Relaxed point defects in Ta4GaC2 (Cmcm)

Each is one defect in a periodic cell, named by the atoms that it adds and removes. Nearby atoms may have rearranged, and its site needn't be the most stable one. Unless it was free, the lattice is the bulk crystal's, which may come from another functional.

One interstitial Be atom (BeC20Ga10Ta40), relaxed in r2SCAN with the lattice free:
71
Lattice="8.2344 -5.2827 -0.0178 8.2344 5.2827 0.0178 0 0.0373 11.1194" pbc="T T T"
C 9.895 3.783 0.566
C 4.96 -1.465 0.666
C 8.244 -1.445 0.67
C 11.547 -1.445 0.67
C 6.596 3.818 0.683
Ta 6.619 -2.805 1.208
Ta 9.895 -2.777 1.181
Ta 8.224 2.444 1.172
Ta 11.567 2.444 1.172
Ta 4.937 2.478 1.226
Ta 1.661 -1.057 2.619
Ta 4.944 -0.864 2.746
Ta 14.846 -0.864 2.746
Ta 8.238 -0.819 2.742
Ta 11.553 -0.819 2.742
Ga 8.305 -4.192 2.801
Ga 3.252 1.091 2.818
Ga 6.587 1.132 2.806
Ga 13.204 1.132 2.806
Ga 9.895 1.17 2.791
Ta 6.596 -2.754 4.336
Ta 9.895 -2.54 4.36
Be 1.661 0.44 4.384
Ta 4.961 2.529 4.354
Ta 8.237 2.523 4.367
Ta 11.554 2.523 4.367
C 4.976 -1.415 4.858
C 8.199 -1.355 4.874
C 11.592 -1.355 4.874
C 6.581 3.868 4.876
C 9.895 3.965 4.856
Ta 6.612 0.04 5.543
Ta 13.179 0.04 5.543
Ta 9.895 0.069 5.577
Ta 3.461 -0.005 5.715
Ta 16.33 -0.005 5.714
C 9.895 -3.805 6.145
C 6.583 -3.782 6.238
C 4.973 1.501 6.256
C 8.242 1.492 6.252
C 11.549 1.492 6.252
Ta 4.964 -2.459 6.773
Ta 8.254 -2.445 6.761
Ta 11.537 -2.445 6.761
Ta 6.592 2.823 6.79
Ta 9.895 2.845 6.756
Ga 3.307 -1.08 8.341
Ga 6.598 -1.076 8.34
Ga 9.895 -1.073 8.338
Ga 13.192 -1.076 8.34
Ta 1.661 0.916 8.293
Ta 8.239 0.893 8.325
Ta 11.552 0.893 8.325
Ta 4.953 0.907 8.354
Ta 14.838 0.907 8.354
Ga 8.25 4.203 8.359
Ta 4.968 -2.468 9.888
Ta 8.251 -2.459 9.897
Ta 11.54 -2.459 9.897
Ta 6.588 2.815 9.906
Ta 9.895 2.771 9.869
C 6.614 -3.81 10.433
C 9.895 -3.814 10.409
C 8.237 1.456 10.409
C 11.554 1.456 10.409
C 4.943 1.472 10.451
Ta 0.026 0.022 11.087
Ta 3.297 0.022 11.087
Ta 6.586 0.019 11.11
Ta 9.895 0.015 11.091
Ta 13.205 0.019 11.11
